Relaxed surfaces of AlTcC2 (P63/mmc)

Miller indices refer to the conventional cell with roughly a = 2.9 Å, c = 10.3 Å. A slab's termination, or an adsorbate's site, needn't be the most stable one. Unless it was free, the lattice is the bulk crystal's, which may come from another functional.

A (10-14) slab (24 Al, 48 C and 24 Tc atoms), relaxed in r2SCAN:
96
Lattice="5.7581 0 0 0 14.4337 0 0 0 27.6728" pbc="T T F"
C 1.447 1.671 8.195
C 4.325 1.671 8.195
Tc 0.007 0.268 8.672
Tc 2.885 0.268 8.672
C 1.446 2.882 8.701
C 4.325 2.882 8.701
C 0.007 12.796 8.983
C 2.885 12.796 8.983
Al 0.006 4.263 9.212
Al 2.886 4.263 9.212
C 1.446 5.708 9.505
C 4.325 5.708 9.505
Al 0.006 10.93 9.519
Al 2.885 10.93 9.52
Tc 0.006 7.083 10.03
Tc 2.885 7.083 10.03
Tc 1.446 13.302 10.523
Tc 4.325 13.302 10.523
C 0.006 0.517 10.636
C 2.885 0.517 10.635
Al 1.446 2.107 10.859
Al 4.325 2.107 10.859
C 1.446 11.243 10.934
C 4.325 11.243 10.934
C 0.006 3.619 11.23
C 2.885 3.619 11.23
Al 1.446 9.227 11.26
Al 4.325 9.227 11.26
C 1.446 7.251 11.52
C 4.325 7.251 11.52
Tc 1.446 5.145 11.596
Tc 4.325 5.145 11.596
Tc 0.006 11.674 12.437
Tc 2.885 11.674 12.437
C 1.446 13.208 12.668
C 4.325 13.208 12.668
Al 0.006 0.293 12.815
Al 2.885 0.293 12.815
C 0.006 9.608 12.761
C 2.885 9.608 12.761
C 1.446 1.827 13.038
C 4.325 1.827 13.038
Al 0.006 7.557 13.001
Al 2.885 7.557 13.001
C 0.006 5.461 13.108
C 2.885 5.461 13.108
Tc 0.006 3.36 13.346
Tc 2.885 3.36 13.346
Tc 1.446 9.978 14.266
Tc 4.325 9.978 14.266
C 1.446 7.877 14.504
C 4.325 7.877 14.504
Al 1.446 5.782 14.611
Al 4.325 5.782 14.611
C 0.006 11.512 14.574
C 2.885 11.512 14.574
Al 1.446 13.045 14.797
Al 4.325 13.045 14.797
C 0.006 0.131 14.944
C 2.885 0.131 14.944
C 1.446 3.731 14.851
C 4.325 3.731 14.851
Tc 1.446 1.664 15.174
Tc 4.325 1.664 15.174
Tc 0.006 8.194 16.016
Tc 2.885 8.194 16.016
C 0.006 6.088 16.092
C 2.885 6.088 16.092
Al 0.006 4.112 16.352
Al 2.885 4.112 16.352
C 1.446 9.72 16.382
C 4.325 9.72 16.382
C 0.006 2.096 16.678
C 2.885 2.096 16.678
Al 0.006 11.232 16.752
Al 2.885 11.232 16.753
C 1.446 12.821 16.976
C 4.325 12.821 16.976
Tc 0.006 0.036 17.089
Tc 2.885 0.036 17.089
Tc 1.446 6.255 17.582
Tc 4.325 6.256 17.582
Al 1.446 2.409 18.092
Al 4.325 2.408 18.093
C 0.006 7.63 18.106
C 2.885 7.63 18.106
Al 1.446 9.075 18.4
Al 4.325 9.075 18.4
C 1.446 0.542 18.629
C 4.325 0.542 18.629
C 0.006 10.457 18.911
C 2.886 10.456 18.911
Tc 1.446 13.07 18.939
Tc 4.325 13.07 18.939
C 0.007 11.667 19.417
C 2.885 11.667 19.417

A (0001) slab (8 Al, 16 C and 8 Tc atoms), relaxed in r2SCAN:
32
Lattice="2.879 0 0 0 4.9866 0 0 0 35.3077" pbc="T T F"
Al 0 0.066 7.524
C 1.44 4.181 8.546
C 0 1.658 8.623
Tc 0 3.31 9.779
Tc 1.44 0.84 9.884
C 1.44 4.135 11.142
C 0 1.687 11.175
Al 1.44 2.501 12.437
Al 0 4.982 12.429
C 1.44 0.827 13.733
C 0 3.329 13.744
Tc 0 1.663 15.045
Tc 1.44 4.156 15.053
C 1.44 0.833 16.361
C 0 3.323 16.365
Al 0 0.001 17.654
Al 1.44 2.493 17.654
C 0 1.66 18.947
C 1.44 4.157 18.943
Tc 1.44 0.831 20.262
Tc 0 3.323 20.254
C 0 1.666 21.575
C 1.44 4.151 21.564
Al 1.44 2.498 22.879
Al 0 4.979 22.871
C 1.44 0.806 24.133
C 0 3.345 24.166
Tc 0 1.654 25.424
Tc 1.44 4.17 25.529
C 1.44 0.835 26.685
C 0 3.299 26.761
Al 1.44 2.427 27.784

A (10-13) slab (24 Al, 48 C and 24 Tc atoms), relaxed in r2SCAN:
96
Lattice="5.7581 0 0 1.4395 12.838 0 0 0 26.5984" pbc="T T F"
Al 7.17 12.806 7.496
C 4.302 10.471 7.681
C 1.373 10.858 7.797
C 2.874 4.235 8.043
C 5.751 4.234 8.066
Tc 1.418 2.838 8.184
Tc 4.319 2.842 8.186
C 5.816 7.307 8.219
Al 1.453 5.817 8.267
Al 4.323 5.83 8.279
C 2.865 7.377 8.272
Tc 1.419 8.934 8.441
Tc 4.398 8.863 8.489
C 1.423 0.737 8.57
C 4.307 0.757 8.572
Al 2.932 11.384 9.091
Al 5.701 11.42 9.165
C 2.86 9.358 9.89
C 5.793 9.355 9.911
Tc 2.868 1.171 10.021
Tc 5.75 1.215 10.088
C 1.446 2.753 10.195
C 4.301 2.755 10.197
Al 2.881 4.273 10.317
Al 5.76 4.275 10.317
C 4.324 5.769 10.346
C 1.448 5.761 10.35
Tc 2.884 7.312 10.455
Tc 5.774 7.303 10.457
C 1.435 12.001 10.622
C 4.304 11.958 10.588
Al 4.309 9.948 11.271
Al 1.447 9.976 11.267
C 1.447 7.908 11.884
C 4.324 7.914 11.879
Tc 2.875 12.547 12.078
Tc 5.751 12.547 12.078
C 2.877 1.251 12.173
C 5.751 1.257 12.212
Al 1.441 2.782 12.301
Al 4.316 2.787 12.307
C 2.884 4.325 12.406
C 5.759 4.323 12.402
Tc 1.445 5.87 12.48
Tc 4.322 5.874 12.475
C 2.877 10.514 12.69
C 5.753 10.514 12.686
Al 2.877 8.477 13.304
Al 5.76 8.482 13.295
C 2.884 6.446 13.912
C 5.76 6.446 13.908
Tc 1.434 11.09 14.118
Tc 4.315 11.086 14.124
C 2.878 12.637 14.196
C 5.754 12.635 14.192
Al 2.881 1.335 14.291
Al 5.757 1.339 14.297
C 1.447 2.864 14.386
C 4.321 2.871 14.425
Tc 2.886 4.413 14.521
Tc 5.763 4.413 14.52
C 4.313 9.046 14.719
C 1.432 9.052 14.715
Al 1.432 6.984 15.331
Al 4.328 7.012 15.327
C 1.444 4.959 15.976
C 4.333 5.002 16.011
Tc 5.753 9.647 16.143
Tc 2.864 9.657 16.142
C 1.431 11.198 16.248
C 4.313 11.191 16.253
Al 2.877 12.685 16.282
Al 5.756 12.687 16.281
C 2.897 1.367 16.402
C 5.751 1.369 16.404
Tc 1.448 2.907 16.51
Tc 4.329 2.951 16.578
C 2.845 7.605 16.688
C 5.777 7.602 16.709
Al 2.936 5.539 17.434
Al 5.705 5.576 17.507
C 2.891 3.365 18.026
C 5.775 3.385 18.028
Tc 4.239 8.096 18.109
Tc 1.46 8.026 18.157
C 5.772 9.583 18.326
Al 1.426 11.143 18.331
Al 4.314 11.13 18.32
Tc 2.879 1.28 18.413
Tc 5.779 1.284 18.414
C 2.821 9.653 18.379
C 2.886 12.726 18.532
C 5.763 12.725 18.555
C 1.506 6.102 18.801
C 4.336 6.488 18.917
Al 1.467 4.154 19.103

A (10-10) slab (10 Al, 20 C and 10 Tc atoms), relaxed in r2SCAN:
40
Lattice="2.879 0 0 0 10.4339 0 0 0 27.7377" pbc="T T F"
Tc 1.44 7.825 7.35
C 0 6.537 8.052
C 0 9.114 8.052
Al 1.44 5.232 8.94
Al 1.44 10.419 8.94
C 0 1.249 9.668
C 0 3.968 9.668
Tc 0 7.825 9.77
Tc 1.44 2.608 10.423
C 1.44 6.528 10.576
C 1.44 9.122 10.576
Al 0 0.036 11.371
Al 0 5.181 11.371
C 1.44 1.321 12.168
C 1.44 3.896 12.168
Tc 1.44 7.825 12.239
Tc 0 2.608 13.007
C 0 6.507 13.055
C 0 9.144 13.055
Al 1.44 0 13.869
Al 1.44 5.217 13.869
C 0 1.29 14.682
C 0 3.927 14.682
Tc 0 7.825 14.731
Tc 1.44 2.608 15.499
C 1.44 6.538 15.57
C 1.44 9.113 15.57
Al 0 5.253 16.367
Al 0 10.398 16.367
C 1.44 1.311 17.161
C 1.44 3.905 17.161
Tc 1.44 7.825 17.314
Tc 0 2.608 17.968
C 0 6.466 18.069
C 0 9.185 18.069
Al 1.44 0.015 18.797
Al 1.44 5.202 18.797
C 0 1.32 19.686
C 0 3.897 19.686
Tc 1.44 2.608 20.388

A (10-12) slab (30 Al, 60 C and 30 Tc atoms), relaxed in r2SCAN with the first 42 atoms held:
120
Lattice="8.6371 0 0 0 11.5643 0 0 0 26.0534" pbc="T T F"
C 0 11.521 10.969
C 2.879 11.521 10.969
C 5.758 11.521 10.969
Tc 1.44 9.976 11.152
Tc 4.319 9.976 11.152
Tc 7.198 9.976 11.152
C 0 5.38 11.719
C 2.879 5.38 11.719
C 5.758 5.38 11.719
C 1.44 8.072 12.085
C 4.319 8.072 12.085
C 7.198 8.072 12.085
Tc 0 3.477 12.652
Tc 2.879 3.477 12.652
Tc 5.758 3.477 12.652
C 1.44 1.932 12.834
C 4.319 1.932 12.834
C 7.198 1.932 12.834
Al 0 0.406 13.027
Al 2.879 0.406 13.027
Al 5.758 0.406 13.027
Al 1.44 6.189 13.027
Al 4.319 6.189 13.027
Al 7.198 6.189 13.027
C 1.44 10.446 13.219
C 4.319 10.446 13.219
C 7.198 10.446 13.219
Tc 0 8.9 13.402
Tc 2.879 8.9 13.402
Tc 5.758 8.9 13.402
C 1.44 4.305 13.969
C 4.319 4.305 13.969
C 7.198 4.305 13.969
C 0 6.997 14.334
C 2.879 6.997 14.334
C 5.758 6.997 14.334
Tc 1.44 2.402 14.901
Tc 4.319 2.402 14.901
Tc 7.198 2.402 14.901
C 0 0.856 15.084
C 2.879 0.856 15.084
C 5.758 0.856 15.084
C 3.352 7.421 7.39
C 8.236 7.47 7.385
C 4.27 11.027 7.517
C 7.285 11.077 7.553
C 4.409 0.81 7.684
C 7.178 0.868 7.781
Al 5.74 2.512 8.022
C 4.361 4.125 8.242
C 7.129 4.148 8.241
C 1.405 4.231 8.156
Tc 2.948 5.799 8.216
Tc 8.556 5.826 8.215
Al 4.171 9.126 8.159
Al 7.376 9.158 8.154
Tc 5.736 5.682 8.255
Al 0.025 2.765 8.443
Al 2.794 2.816 8.464
Al 1.436 8.204 8.503
C 1.465 1.225 8.591
Tc 0.113 11.387 9.014
Tc 2.819 11.387 9.009
Tc 5.758 11.332 9.052
C 1.439 6.472 9.54
C 4.345 6.379 9.595
C 7.152 6.384 9.582
C 5.766 9.263 9.59
C 0.061 9.271 9.719
C 2.82 9.276 9.701
Tc 4.327 4.501 10.415
Tc 7.183 4.504 10.41
Tc 1.431 4.555 10.409
C 5.756 2.936 10.473
C 2.882 2.996 10.564
C 8.624 2.993 10.553
Al 5.756 7.399 10.643
Al 8.605 7.32 10.748
Al 1.439 1.544 10.797
Al 4.295 1.514 10.828
Al 7.212 1.515 10.834
Al 2.904 7.321 10.753
Al 0 5.096 15.253
Al 2.885 5.078 15.276
Al 5.752 5.079 15.276
Al 1.445 10.894 15.259
Al 4.318 10.882 15.273
Al 7.192 10.896 15.263
C 2.87 9.362 15.463
C 5.768 9.362 15.462
C 8.636 9.384 15.465
Tc 1.431 7.843 15.634
Tc 7.205 7.842 15.634
Tc 4.319 7.832 15.656
C 0 3.176 16.304
C 2.846 3.2 16.286
C 5.791 3.202 16.284
C 1.455 5.925 16.533
C 7.182 5.926 16.533
C 4.318 5.883 16.577
Tc -0.001 1.142 17.078
Tc 2.876 1.222 17.132
Tc 5.76 1.225 17.133
C 4.318 11.208 17.304
C 1.429 11.335 17.439
C 7.208 11.336 17.441
Al 1.393 4.087 17.517
Al 7.245 4.088 17.516
Al 0 9.746 17.506
Al 2.874 9.781 17.492
Al 5.762 9.781 17.492
Al 4.319 4.003 17.613
C 4.319 8.159 17.739
Tc 2.886 6.702 17.834
Tc 5.75 6.701 17.835
C 1.464 8.22 17.758
C 7.172 8.22 17.758
Tc 0 6.674 17.852
C 4.32 2.026 18.266
C 0 5.051 18.769
